Relaxed structures: Pn-3m Cu2O(111) on P63/mmc ScAl3C3(0001)

2 cells of Cu2O(111) on 6 of ScAl3C3(0001), with [10-1] along [01-10]; the film is strained by −3.5% and −3.5% in the plane and +5.9% along its normal. The learned potential PET-MAD placed the film on the substrate, for up to three pairs of terminations. DFT then relaxed up to 6 Å on each side of the interface, with the rest of the substrate held and the rest of the film rigid, and the same atoms of each slab alone.

The interface (54 Al, 54 C, 72 Cu, 36 O and 18 Sc atoms), relaxed in r2SCAN+rVV10:
234
Lattice="-5.0137 -2.8947 0 5.0137 -8.684 0 0 0 60.48" pbc="T T F"
Sc 0.122 -11.506 6.656
Sc -1.55 -8.611 6.656
Sc -3.221 -5.717 6.656
C 3.436 -7.667 7.7
C 1.765 -4.772 7.7
C 0.093 -1.877 7.7
C 1.58 -10.664 7.906
C -0.091 -7.769 7.906
C -1.762 -4.874 7.906
Al 1.574 -6.812 8.305
Al -0.097 -3.917 8.305
Al -1.768 -1.022 8.305
Al 0.094 -9.594 8.551
Al -1.577 -6.699 8.551
Al -3.249 -3.804 8.551
Al 3.334 -7.726 10.419
C 1.672 -6.756 10.419
Al 1.662 -4.832 10.419
C 0 -3.861 10.419
Al -0.009 -1.937 10.419
C -1.671 -0.967 10.419
C -0.008 -9.655 10.514
Al 0.002 -7.719 10.465
C -1.68 -6.76 10.514
Al -1.669 -4.825 10.465
C -3.351 -3.866 10.514
Al -3.341 -1.93 10.465
Al 0 -9.649 12.482
Al -1.671 -6.754 12.482
Al 1.671 -6.754 12.482
Al -3.343 -3.86 12.482
Al 0 -3.86 12.482
Al -1.671 -0.965 12.482
C 0 -7.719 13.191
C 3.342 -7.719 13.191
C -1.671 -4.824 13.191
C 1.671 -4.824 13.191
C -3.343 -1.93 13.191
C 0 -1.93 13.191
Sc 1.671 -8.684 14.647
Sc 0 -5.789 14.647
Sc 3.342 -5.789 14.647
Sc -1.671 -2.895 14.647
Sc 1.671 -2.895 14.647
Sc 0 0 14.647
C 0 -9.649 16.103
C -1.671 -6.754 16.103
C 1.671 -6.754 16.103
C -3.343 -3.86 16.103
C 0 -3.86 16.103
C -1.671 -0.965 16.103
Al 0 -7.719 16.811
Al 3.342 -7.719 16.811
Al -1.671 -4.824 16.811
Al 1.671 -4.824 16.811
Al -3.343 -1.93 16.811
Al 0 -1.93 16.811
Al 0 -9.649 18.819
C 0 -7.719 18.819
C 3.342 -7.719 18.819
Al -1.671 -6.754 18.819
Al 1.671 -6.754 18.819
C -1.671 -4.824 18.819
C 1.671 -4.824 18.819
Al -3.343 -3.86 18.819
Al 0 -3.86 18.819
C -3.343 -1.93 18.819
C 0 -1.93 18.819
Al -1.671 -0.965 18.819
Al 0 -7.719 20.827
Al 3.342 -7.719 20.827
Al -1.671 -4.824 20.827
Al 1.671 -4.824 20.827
Al -3.343 -1.93 20.827
Al 0 -1.93 20.827
C 0 -9.649 21.536
C -1.671 -6.754 21.536
C 1.671 -6.754 21.536
C -3.343 -3.86 21.536
C 0 -3.86 21.536
C -1.671 -0.965 21.536
Sc 1.671 -8.684 22.992
Sc 0 -5.789 22.992
Sc 3.342 -5.789 22.992
Sc -1.671 -2.895 22.992
Sc 1.671 -2.895 22.992
Sc 0 0 22.992
C 0 -7.719 24.448
C 3.342 -7.719 24.448
C -1.671 -4.824 24.448
C 1.671 -4.824 24.448
C -3.343 -1.93 24.448
C 0 -1.93 24.448
Al 0 -9.649 25.157
Al -1.671 -6.754 25.157
Al 1.671 -6.754 25.157
Al -3.343 -3.86 25.157
Al 0 -3.86 25.157
Al -1.671 -0.965 25.157
Al 0.01 -7.718 27.039
Al -0.006 -1.924 27.001
C -0.019 -3.843 27.118
C 0.002 -9.624 27.206
C -1.646 -6.768 27.184
C 1.675 -6.772 27.189
Al -1.672 -4.849 27.168
C -3.35 -3.877 27.155
C -1.667 -0.976 27.152
Al 3.365 -7.721 27.306
Al 1.653 -10.614 27.388
Al 1.671 -4.821 27.391
Al -3.381 -3.953 29.147
Al -0.054 -3.749 29.075
Al -1.598 -0.988 29.147
Al 1.745 -6.766 29.234
Al -0.025 -9.548 29.329
Al -1.618 -6.815 29.275
C 1.6 -4.799 29.547
C -3.308 -1.954 29.699
C 3.372 -7.782 29.76
C -1.637 -4.821 29.865
C -0.027 -1.947 29.946
C 0.077 -7.654 30.175
Cu -4.902 -2.871 30.866
Cu 1.665 -2.896 30.866
Sc 0.189 -5.462 31.088
Sc -1.834 -2.92 31.198
Sc 2.009 -8.597 31.417
Cu -0.596 -7.83 32.027
O 1.23 -4.183 32.425
O -2.158 -1.378 32.448
Cu -0.625 -10.204 32.85
Cu 2.08 -5.706 32.954
Cu -0.334 -1.064 32.988
O 2.457 -7.467 33.106
O -2.214 -4.008 33.112
Cu -3.542 -2.479 33.229
Cu -0.379 -3.956 33.274
O -0.707 -7.183 33.871
Cu 0.077 -8.607 34.762
Cu 0.198 -5.907 34.9
Cu -2.334 -4.288 34.935
O -0.622 -1.577 34.89
Cu 2.57 -7.385 34.964
Cu -2.2 -7.232 34.966
Cu -4.896 -2.836 35.282
Cu -2.378 -1.445 35.378
Cu 0.311 -3.021 35.464
O 0.862 -9.913 35.807
O 1.187 -4.598 35.803
O 2.674 -7.276 36.826
O -2.335 -4.398 36.815
Cu 1.004 -10.178 37.612
Cu -1.498 -8.731 37.61
Cu 3.511 -8.73 37.612
Cu 1.006 -7.281 37.612
Cu -1.502 -5.835 37.612
Cu -4.008 -4.386 37.612
Cu 1.004 -4.389 37.612
Cu -1.498 -2.942 37.61
O -0.666 -7.283 38.359
O -0.666 -1.494 38.359
O 1.006 -10.177 39.456
O 1.006 -4.388 39.456
Cu -0.666 -10.176 40.203
Cu 1.845 -8.731 40.201
Cu -0.667 -7.284 40.203
Cu -3.169 -5.837 40.201
Cu 1.84 -5.835 40.203
Cu -0.665 -4.386 40.203
Cu -3.174 -2.94 40.203
Cu -0.667 -1.494 40.203
O 2.677 -7.283 40.95
O -2.337 -4.388 40.95
O -0.665 -7.282 42.047
O -0.665 -1.493 42.047
Cu 0.169 -8.73 42.794
Cu -2.337 -7.281 42.794
Cu 2.676 -7.284 42.794
Cu 0.173 -5.837 42.792
Cu -2.338 -4.389 42.794
Cu -4.84 -2.942 42.792
Cu 0.169 -2.94 42.794
Cu -2.337 -1.492 42.794
O 1.006 -10.178 43.541
O 1.006 -4.388 43.541
O 2.677 -7.282 44.637
O -2.336 -4.387 44.637
Cu 1.004 -10.178 45.385
Cu -1.498 -8.731 45.383
Cu 3.511 -8.73 45.385
Cu 1.006 -7.281 45.385
Cu -1.502 -5.835 45.385
Cu -4.008 -4.386 45.385
Cu 1.004 -4.389 45.385
Cu -1.498 -2.942 45.383
O -0.666 -7.283 46.132
O -0.666 -1.494 46.132
O 1.006 -10.177 47.228
O 1.006 -4.388 47.228
Cu -0.666 -10.176 47.976
Cu 1.845 -8.731 47.974
Cu -0.667 -7.284 47.976
Cu -3.169 -5.837 47.974
Cu 1.84 -5.835 47.976
Cu -0.665 -4.386 47.976
Cu -3.174 -2.94 47.976
Cu -0.667 -1.494 47.976
O 2.677 -7.283 48.723
O -2.337 -4.388 48.723
O -0.666 -7.281 49.793
O -0.666 -1.492 49.793
Cu 0.17 -8.74 50.504
Cu -2.35 -7.282 50.499
Cu 0.18 -5.827 50.501
Cu 0.17 -2.951 50.504
Cu -4.834 -2.933 50.501
Cu -2.35 -1.493 50.499
Cu 2.681 -7.285 50.573
Cu -2.332 -4.391 50.573
O 1.005 -10.176 51.244
O 1.005 -4.387 51.244
O 2.677 -7.283 52.423
O -2.337 -4.389 52.423
Cu 1.015 -10.179 53.132
Cu 3.536 -8.776 53.087
Cu -1.471 -8.688 53.082
Cu 0.952 -7.279 53.081
Cu -1.478 -5.882 53.087
Cu -4.061 -4.384 53.081
Cu 1.015 -4.389 53.132
Cu -1.471 -2.898 53.082
O -0.665 -7.283 53.876
O -0.666 -1.494 53.876

The strained slab of Pn-3m Cu2O(111) alone (72 Cu and 36 O atoms), relaxed in r2SCAN+rVV10:
108
Lattice="-5.0137 -2.8947 0 5.0137 -8.684 0 0 0 35.84" pbc="T T F"
O 0.654 -10.604 6.769
O 0.984 -4.632 7.035
Cu 1.48 -9.221 7.609
Cu 4.056 -7.776 7.565
Cu -3.374 -3.183 7.593
Cu 1.713 -6.119 7.737
Cu -0.657 -4.457 7.769
Cu 1.799 -3.216 7.785
Cu -1.329 -1.874 7.797
Cu -0.954 -8.301 7.927
O 2.37 -7.751 8.302
O -2.405 -4.549 8.332
O -0.608 -7.259 9.457
O -0.607 -1.512 9.516
Cu 2.606 -7.455 10.15
Cu -2.258 -7.295 10.243
Cu 0.244 -5.846 10.211
Cu -2.333 -4.451 10.183
Cu 0.207 -2.972 10.249
Cu 0.16 -8.704 10.3
Cu -4.826 -2.954 10.265
Cu -2.257 -1.539 10.327
O 1.032 -10.177 10.959
O 1.078 -4.412 10.967
O 2.719 -7.303 12.006
O -2.297 -4.413 12.029
Cu 1.044 -10.204 12.787
Cu -1.459 -8.757 12.786
Cu 3.551 -8.755 12.788
Cu 1.045 -7.306 12.788
Cu -1.463 -5.86 12.788
Cu -3.968 -4.412 12.788
Cu 1.044 -4.414 12.787
Cu -1.458 -2.967 12.786
O -0.626 -7.308 13.534
O -0.626 -1.519 13.534
O 1.046 -10.202 14.631
O 1.046 -4.413 14.631
Cu -0.626 -10.201 15.379
Cu 1.884 -8.757 15.377
Cu -0.627 -7.309 15.378
Cu -3.13 -5.862 15.377
Cu 1.88 -5.86 15.379
Cu -0.626 -4.412 15.379
Cu -3.134 -2.966 15.379
Cu -0.627 -1.52 15.378
O 2.716 -7.308 16.125
O -2.297 -4.414 16.125
O -0.626 -7.308 17.222
O -0.626 -1.518 17.222
Cu 0.208 -8.755 17.97
Cu -2.297 -7.306 17.97
Cu 2.715 -7.309 17.969
Cu 0.213 -5.862 17.968
Cu -2.299 -4.414 17.969
Cu -4.801 -2.967 17.968
Cu 0.208 -2.966 17.97
Cu -2.297 -1.517 17.97
O 1.045 -10.203 18.716
O 1.045 -4.414 18.716
O 2.717 -7.308 19.813
O -2.297 -4.413 19.813
Cu 1.044 -10.204 20.56
Cu -1.459 -8.757 20.558
Cu 3.551 -8.755 20.561
Cu 1.045 -7.306 20.561
Cu -1.463 -5.86 20.561
Cu -3.968 -4.412 20.561
Cu 1.044 -4.414 20.56
Cu -1.458 -2.967 20.558
O -0.626 -7.308 21.307
O -0.626 -1.519 21.307
O 1.046 -10.202 22.404
O 1.046 -4.413 22.404
Cu 1.884 -8.757 23.149
Cu -3.13 -5.862 23.149
Cu -0.626 -10.201 23.151
Cu -0.627 -7.309 23.151
Cu 1.88 -5.86 23.152
Cu -0.626 -4.412 23.151
Cu -3.134 -2.966 23.152
Cu -0.627 -1.52 23.151
O 2.716 -7.308 23.898
O -2.297 -4.414 23.898
O -0.627 -7.307 24.968
O -0.627 -1.517 24.968
Cu 0.21 -8.765 25.679
Cu -2.31 -7.308 25.674
Cu 2.721 -7.311 25.748
Cu 0.219 -5.853 25.676
Cu -2.293 -4.416 25.748
Cu -4.795 -2.958 25.676
Cu 0.21 -2.976 25.679
Cu -2.31 -1.518 25.674
O 1.044 -10.202 26.42
O 1.044 -4.412 26.42
O 2.717 -7.309 27.598
O -2.297 -4.414 27.598
Cu 1.054 -10.204 28.307
Cu 3.575 -8.802 28.262
Cu -1.431 -8.713 28.257
Cu 0.992 -7.304 28.256
Cu -1.439 -5.907 28.262
Cu -4.022 -4.41 28.256
Cu 1.054 -4.415 28.307
Cu -1.431 -2.924 28.257
O -0.626 -7.309 29.052
O -0.626 -1.519 29.052
